Relaxed crystal structures

BaCO3 (P21/m), relaxed in r2SCAN:
{"group": "P2_1/m", "cell": {"a": 4.552, "b": 5.298, "c": 6.901, "beta": 109.49}, "sites": [["Ba", "2e", 0.1661, 0.25, 0.2705], ["C", "2e", 0.2433, 0.25, 0.7425], ["O", "2e", 0.0783, 0.25, 0.8626], ["O", "4f", 0.3177, 0.4605, 0.6778]]}

BaC2O4F2 (Ccce), relaxed in r2SCAN:
{"group": "Ccce", "origin": 1, "cell": {"a": 6.246, "b": 12.541, "c": 6.233}, "sites": [["Ba", "4a", 0, 0, 0], ["C", "8f", 0, 0.645, 0], ["F", "8f", 0, 0.7545, 0], ["O", "16i", 0.1277, 0.6045, 0.128]]}

BaCa(CO3)2 (R-3), relaxed in r2SCAN:
{"group": "R-3", "cell": {"a": 5.233, "c": 17.939}, "sites": [["Ba", "3a", 0, 0, 0], ["Ca", "3b", 0, 0, 0.5], ["C", "6c", 0, 0, 0.2465], ["O", "18f", 0.1962, 0.9207, 0.2475]]}

Ba2CO2F4 (C2/m), relaxed in r2SCAN:
{"group": "C2/m", "cell": {"a": 7.505, "b": 4.314, "c": 10.84, "beta": 100.6}, "sites": [["Ba", "4i", 0.2889, 0, 0.3314], ["C", "2a", 0, 0, 0], ["O", "4i", 0.1501, 0, 0.051], ["F", "4i", 0.0669, 0, 0.751], ["F", "4i", 0.3548, 0, 0.5798]]}

BaSr(CO3)2 (P21/m), relaxed in r2SCAN:
{"group": "P2_1/m", "cell": {"a": 8.414, "b": 5.314, "c": 6.731, "beta": 104.17}, "sites": [["Ba", "2e", 0.1365, 0.25, 0.282], ["Sr", "2e", 0.6262, 0.25, 0.2037], ["C", "2e", 0.0926, 0.25, 0.7483], ["C", "2e", 0.6299, 0.25, 0.7541], ["O", "2e", 0.993, 0.25, 0.8647], ["O", "4f", 0.1409, 0.459, 0.685], ["O", "2e", 0.6566, 0.25, 0.5768], ["O", "4f", 0.6179, 0.4595, 0.8485]]}

BaCO2F2 (C2/m), relaxed in r2SCAN:
{"group": "C2/m", "cell": {"a": 7.554, "b": 4.337, "c": 20.533, "beta": 95.92}, "sites": [["Ba", "2a", 0, 0, 0], ["Ba", "4i", 0.3822, 0, 0.1757], ["C", "2c", 0, 0, 0.5], ["C", "4i", 0.3665, 0, 0.6529], ["O", "4i", 0.1123, 0, 0.4654], ["O", "4i", 0.2253, 0, 0.625], ["O", "4i", 0.4896, 0, 0.3209], ["F", "4i", 0.0369, 0, 0.1307], ["F", "4i", 0.2719, 0, 0.7818], ["F", "4i", 0.3456, 0, 0.0452]]}

BaCa(CO3)2 (P-1), relaxed in r2SCAN:
{"group": "P-1", "cell": {"a": 5.176, "b": 6.665, "c": 8.597, "alpha": 108.09, "beta": 90.34, "gamma": 90.11}, "sites": [["Ba", "2i", 0.2411, 0.235, 0.2208], ["Ca", "2i", 0.2269, 0.244, 0.7345], ["C", "2i", 0.2683, 0.7429, 0.0052], ["C", "2i", 0.2818, 0.7611, 0.4942], ["O", "2i", 0.0475, 0.8109, 0.0671], ["O", "2i", 0.1463, 0.6513, 0.3711], ["O", "2i", 0.1702, 0.8809, 0.6228], ["O", "2i", 0.2798, 0.6047, 0.8628], ["O", "2i", 0.4699, 0.2501, 0.5109], ["O", "2i", 0.4767, 0.8235, 0.0815]]}

BaMg(CO3)2 (P21/m), relaxed in r2SCAN:
{"group": "P2_1/m", "cell": {"a": 7.544, "b": 4.992, "c": 6.766, "beta": 110.48}, "sites": [["Ba", "2e", 0.1669, 0.25, 0.3032], ["Mg", "2e", 0.6173, 0.25, 0.1597], ["C", "2e", 0.1276, 0.25, 0.7564], ["C", "2e", 0.5948, 0.25, 0.7585], ["O", "2e", 1.0165, 0.25, 0.8608], ["O", "4f", 0.1798, 0.473, 0.6958], ["O", "2e", 0.6093, 0.25, 0.5795], ["O", "4f", 0.5932, 0.4695, 0.8621]]}

BaC2O5 (P2/c), relaxed in r2SCAN:
{"group": "P2/c", "cell": {"a": 6.152, "b": 6.043, "c": 6.181, "beta": 82.76}, "sites": [["Ba", "2e", 0, 0.2663, 0.25], ["O", "2f", 0.5, 0.8903, 0.25], ["C", "4g", 0.3089, 0.779, 0.2235], ["O", "4g", 0.2597, 0.6139, 0.341], ["O", "4g", 0.1976, 0.8714, 0.0936]]}
